Relaxed structures: C2/c LuNbO4(010) on Fm-3m PbF2(111)

3 cells of LuNbO4(010) on 5 of PbF2(111), with [102] along [1-21]; the film is strained by +0.5% and −3.5% in the plane and +1.1% along its normal. The learned potential PET-MAD placed the film on the substrate, for up to three pairs of terminations. DFT then relaxed up to 6 Å on each side of the interface, with the rest of the substrate held and the rest of the film rigid, and the same atoms of each slab alone.

The interface (60 F, 24 Lu, 24 Nb, 96 O and 30 Pb atoms), relaxed in r2SCAN+rVV10:
234
Lattice="0 7.2183 0 -10.4187 -3.6092 0 0 0 56" pbc="T T F"
F -8.336 0.006 7.586
F -4.169 0.006 7.586
F -0.001 0.006 7.586
F -6.252 3.616 7.586
F -2.085 3.616 7.586
Pb -8.342 -2.401 8.249
Pb -6.258 1.208 8.249
Pb -2.09 1.208 8.249
Pb -4.174 4.817 8.249
Pb -0.007 4.817 8.249
F -6.252 -1.197 9.176
F -8.336 2.412 9.176
F -4.168 2.412 9.176
F -0.001 2.412 9.176
F -2.085 6.021 9.176
F -8.334 -2.403 10.711
F -10.417 1.206 10.711
F -6.25 1.206 10.711
F -2.082 1.206 10.711
F -4.166 4.815 10.711
Pb -6.255 -1.2 11.636
Pb -8.338 2.409 11.636
Pb -4.171 2.409 11.636
Pb -0.003 2.409 11.636
Pb -2.087 6.019 11.636
F -8.335 0 12.506
F -4.168 0 12.506
F 0 0 12.506
F -6.251 3.609 12.506
F -2.084 3.609 12.506
F -6.251 -1.203 14.208
F -8.335 2.406 14.208
F -4.168 2.406 14.208
F 0 2.406 14.208
F -2.084 6.015 14.208
Pb -8.335 0 15.058
Pb -4.168 0 15.058
Pb 0 0 15.058
Pb -6.251 3.609 15.058
Pb -2.084 3.609 15.058
F -8.335 -2.406 15.909
F -6.251 1.203 15.909
F -2.084 1.203 15.909
F -4.168 4.812 15.909
F 0 4.812 15.909
F -8.335 0 17.61
F -4.168 0 17.61
F 0 0 17.61
F -6.251 3.609 17.61
F -2.084 3.609 17.61
Pb -8.335 -2.406 18.461
Pb -6.251 1.203 18.461
Pb -2.084 1.203 18.461
Pb -4.168 4.812 18.461
Pb 0 4.812 18.461
F -6.251 -1.203 19.312
F -8.335 2.406 19.312
F -4.168 2.406 19.312
F 0 2.406 19.312
F -2.084 6.015 19.312
F -8.335 -2.406 21.013
F -6.251 1.203 21.013
F -2.084 1.203 21.013
F -4.168 4.812 21.013
F 0 4.812 21.013
Pb -4.141 2.452 21.777
Pb -10.37 -1.162 21.879
Pb -6.296 -1.171 21.856
Pb -8.295 2.417 21.892
Pb -2.017 6.037 21.944
F -8.367 0.049 22.635
F -2.181 3.62 22.631
F -6.162 3.682 22.612
F -10.328 3.611 22.767
F -4.231 -0.359 22.981
F -4.401 2.156 24.28
F -0.583 5.072 24.334
F -10.264 -1.363 24.421
F -8.005 2.776 24.428
F -6.451 -1.039 24.513
F -2.1 0.452 24.462
Pb -5.944 3.802 25.14
Pb -1.949 3.236 25.18
Pb -0.019 7.123 25.185
Pb -4.416 0.063 25.296
Pb -8.554 0.321 25.433
F -3.342 4.931 26.245
F -6.564 1.129 26.396
F -0.252 3.696 26.811
F -7.199 3.878 27.038
O -5.388 -1.366 27.438
O -8.424 -1.147 27.389
O -1.916 1.861 27.369
O -8.891 1.972 27.392
O -4.74 2.464 27.372
O -1.353 6.141 27.427
Lu -6.828 2.181 28.338
Lu -3.355 5.707 28.325
Nb -6.912 -1.482 28.441
Lu -10.369 -1.358 28.427
Nb -3.356 2.142 28.508
Nb -10.34 2.156 28.502
O -10.11 -3.351 29.301
O -6.713 0.201 29.328
O -3.558 0.419 29.286
O -3.094 3.853 29.3
O -6.927 4.111 29.477
O -0.047 4.098 29.462
O -5.196 2.3 30.032
O -4.874 -1.632 30.091
O -8.747 -1.306 30.063
O -8.403 2.017 30.061
O -1.51 1.995 30.065
O -1.766 5.92 30.064
Lu -5.12 0.335 31.048
Nb -1.641 0.339 30.973
Nb -8.59 0.362 30.956
Nb -5.138 3.962 30.977
Lu -8.569 3.968 31.084
Lu -1.637 3.966 31.107
O -7.086 0.05 32.007
O -0.137 0.059 32.016
O -3.148 0.638 32.006
O -3.615 3.652 32.012
O -10.069 0.64 32.053
O -6.608 4.239 32.073
O -8.859 -1.724 32.793
O -4.844 -1.182 32.794
O -5.386 1.885 32.793
O -8.316 2.427 32.794
O -1.371 2.427 32.794
O -1.913 5.494 32.793
Lu -6.851 -1.456 33.725
Lu -10.324 2.153 33.725
Lu -3.378 2.153 33.725
Nb -10.325 -1.457 33.894
Nb -6.852 2.152 33.894
Nb -3.379 5.761 33.894
O -10.177 0.213 34.781
O -3.231 0.213 34.781
O -6.998 0.483 34.786
O -0.052 0.483 34.786
O -6.704 3.822 34.781
O -3.525 4.092 34.786
O -8.44 -1.592 35.45
O -5.26 -1.322 35.444
O -4.967 2.017 35.45
O -8.733 2.288 35.444
O -1.787 2.288 35.444
O -1.494 5.626 35.45
Nb -5.116 0.347 36.337
Nb -8.589 3.956 36.337
Nb -1.643 3.956 36.337
Lu -8.588 0.35 36.506
Lu -1.642 0.35 36.506
Lu -5.115 3.959 36.506
O -10.055 -2.987 37.435
O -3.65 0.079 37.437
O -6.582 0.623 37.435
O -7.123 3.688 37.437
O -0.177 3.688 37.437
O -3.109 4.232 37.435
O -5.386 -1.724 38.205
O -8.316 -1.182 38.207
O -8.859 1.885 38.205
O -1.913 1.885 38.205
O -4.844 2.427 38.207
O -1.371 6.037 38.207
Lu -10.324 -1.456 39.137
Lu -6.851 2.153 39.137
Lu -3.378 5.762 39.137
Nb -6.852 -1.457 39.306
Nb -10.325 2.152 39.306
Nb -3.379 2.152 39.306
O -10.177 -3.396 40.193
O -6.704 0.213 40.193
O -3.525 0.483 40.198
O -3.231 3.822 40.193
O -6.998 4.092 40.198
O -0.052 4.092 40.198
O -4.967 -1.592 40.862
O -8.733 -1.322 40.856
O -8.44 2.017 40.862
O -1.494 2.017 40.862
O -5.26 2.288 40.856
O -1.787 5.897 40.856
Nb -8.589 0.347 41.749
Nb -1.643 0.347 41.749
Nb -5.116 3.956 41.749
Lu -5.115 0.35 41.918
Lu -8.588 3.959 41.918
Lu -1.642 3.959 41.918
O -7.123 0.079 42.849
O -0.177 0.079 42.849
O -10.055 0.623 42.847
O -3.109 0.623 42.847
O -3.65 3.688 42.849
O -6.582 4.232 42.847
O -8.842 -1.748 43.67
O -4.865 -1.16 43.673
O -5.37 1.861 43.67
O -8.338 2.45 43.673
O -1.392 2.45 43.673
O -1.897 5.471 43.67
Lu -6.854 -1.455 44.585
Lu -10.327 2.154 44.585
Lu -3.381 2.154 44.585
Nb -10.326 -1.456 44.749
Nb -6.853 2.153 44.749
Nb -3.38 5.762 44.749
O -10.175 0.22 45.607
O -3.229 0.22 45.607
O -7.013 0.478 45.607
O -0.067 0.478 45.607
O -6.702 3.829 45.607
O -3.54 4.087 45.607
O -8.494 -1.577 46.379
O -5.222 -1.335 46.383
O -5.021 2.032 46.379
O -8.695 2.274 46.383
O -1.749 2.274 46.383
O -1.548 5.641 46.379
Lu -8.598 0.348 47.306
Nb -5.122 0.349 47.276
Lu -1.652 0.348 47.306
Nb -8.595 3.958 47.276
Lu -5.125 3.958 47.306
Nb -1.649 3.958 47.276
O -10.114 -3.209 48.3
O -3.605 0.305 48.302
O -6.641 0.4 48.3
O -7.078 3.914 48.302
O -0.132 3.914 48.302
O -3.168 4.01 48.3

The strained slab of C2/c LuNbO4(010) alone (24 Lu, 24 Nb and 96 O atoms), relaxed in r2SCAN+rVV10:
144
Lattice="0 7.2183 0 -10.4187 -3.6092 0 0 0 34.56" pbc="T T F"
O -5.308 -1.51 6.863
O -8.357 -1.387 6.863
O -8.781 2.099 6.863
O -1.835 2.099 6.863
O -4.884 2.222 6.863
O -1.411 5.831 6.863
Lu -10.305 -1.449 7.864
Nb -6.832 -1.449 7.872
Nb -10.305 2.16 7.872
Lu -6.832 2.16 7.864
Nb -3.36 2.16 7.872
Lu -3.36 5.769 7.864
O -10.184 -3.369 8.766
O -6.712 0.24 8.766
O -3.48 0.471 8.764
O -3.239 3.849 8.766
O -6.953 4.08 8.764
O -0.007 4.08 8.764
O -4.931 -1.584 9.537
O -8.732 -1.313 9.536
O -8.404 2.026 9.537
O -1.458 2.026 9.537
O -5.259 2.296 9.536
O -1.786 5.905 9.536
Nb -8.567 0.356 10.408
Nb -1.621 0.356 10.408
Nb -5.094 3.965 10.408
Lu -5.094 0.356 10.533
Lu -8.567 3.965 10.533
Lu -1.621 3.965 10.533
O -7.067 0.062 11.465
O -0.121 0.062 11.465
O -10.067 0.654 11.462
O -3.121 0.654 11.462
O -3.594 3.672 11.465
O -6.594 4.263 11.462
O -8.838 -1.718 12.251
O -4.822 -1.175 12.252
O -5.365 1.891 12.251
O -8.295 2.434 12.252
O -1.349 2.434 12.252
O -1.892 5.5 12.251
Lu -6.83 -1.45 13.182
Lu -10.303 2.16 13.182
Lu -3.357 2.16 13.182
Nb -10.303 -1.45 13.352
Nb -6.83 2.159 13.352
Nb -3.358 5.768 13.352
O -10.155 0.219 14.239
O -3.21 0.219 14.239
O -6.976 0.489 14.243
O -0.031 0.489 14.243
O -6.683 3.829 14.239
O -3.504 4.098 14.243
O -8.419 -1.585 14.908
O -5.239 -1.315 14.901
O -4.946 2.024 14.908
O -8.712 2.294 14.901
O -1.766 2.294 14.901
O -1.473 5.633 14.908
Nb -5.095 0.354 15.795
Nb -8.568 3.963 15.795
Nb -1.622 3.963 15.795
Lu -8.567 0.357 15.963
Lu -1.621 0.357 15.963
Lu -5.094 3.966 15.963
O -10.034 -2.98 16.893
O -3.629 0.085 16.895
O -6.561 0.629 16.893
O -7.102 3.695 16.895
O -0.156 3.695 16.895
O -3.088 4.238 16.893
O -5.365 -1.718 17.663
O -8.295 -1.175 17.664
O -8.838 1.891 17.663
O -1.892 1.891 17.663
O -4.822 2.434 17.664
O -1.349 6.043 17.664
Lu -10.303 -1.45 18.595
Lu -6.83 2.16 18.595
Lu -3.357 5.769 18.595
Nb -6.83 -1.45 18.764
Nb -10.303 2.159 18.764
Nb -3.358 2.159 18.764
O -10.155 -3.39 19.651
O -6.683 0.219 19.651
O -3.504 0.489 19.656
O -3.21 3.829 19.651
O -6.976 4.098 19.656
O -0.031 4.098 19.656
O -4.946 -1.586 20.32
O -8.712 -1.315 20.314
O -8.419 2.024 20.32
O -1.473 2.024 20.32
O -5.239 2.294 20.314
O -1.766 5.904 20.314
Nb -8.568 0.354 21.207
Nb -1.622 0.354 21.207
Nb -5.095 3.963 21.207
Lu -5.094 0.357 21.376
Lu -8.567 3.966 21.376
Lu -1.621 3.966 21.376
O -7.102 0.085 22.307
O -0.156 0.085 22.307
O -10.034 0.629 22.305
O -3.088 0.629 22.305
O -3.629 3.695 22.307
O -6.561 4.238 22.305
O -8.821 -1.741 23.128
O -4.844 -1.153 23.131
O -5.348 1.868 23.128
O -8.317 2.456 23.131
O -1.371 2.456 23.131
O -1.875 5.477 23.128
Lu -6.833 -1.448 24.043
Lu -10.306 2.161 24.043
Lu -3.36 2.161 24.043
Nb -10.305 -1.45 24.207
Nb -6.832 2.159 24.207
Nb -3.359 5.769 24.207
O -10.153 0.226 25.065
O -3.208 0.226 25.065
O -6.992 0.485 25.065
O -0.046 0.485 25.065
O -6.681 3.835 25.065
O -3.519 4.094 25.065
O -8.473 -1.571 25.837
O -5.2 -1.329 25.841
O -5 2.039 25.837
O -8.674 2.281 25.841
O -1.728 2.28 25.841
O -1.527 5.648 25.837
Nb -5.101 0.356 26.734
Nb -8.574 3.965 26.734
Nb -1.628 3.965 26.734
Lu -8.577 0.355 26.764
Lu -1.631 0.355 26.764
Lu -5.104 3.964 26.764
O -10.093 -3.202 27.758
O -3.584 0.312 27.76
O -6.62 0.407 27.758
O -7.056 3.921 27.76
O -0.111 3.921 27.76
O -3.147 4.016 27.758
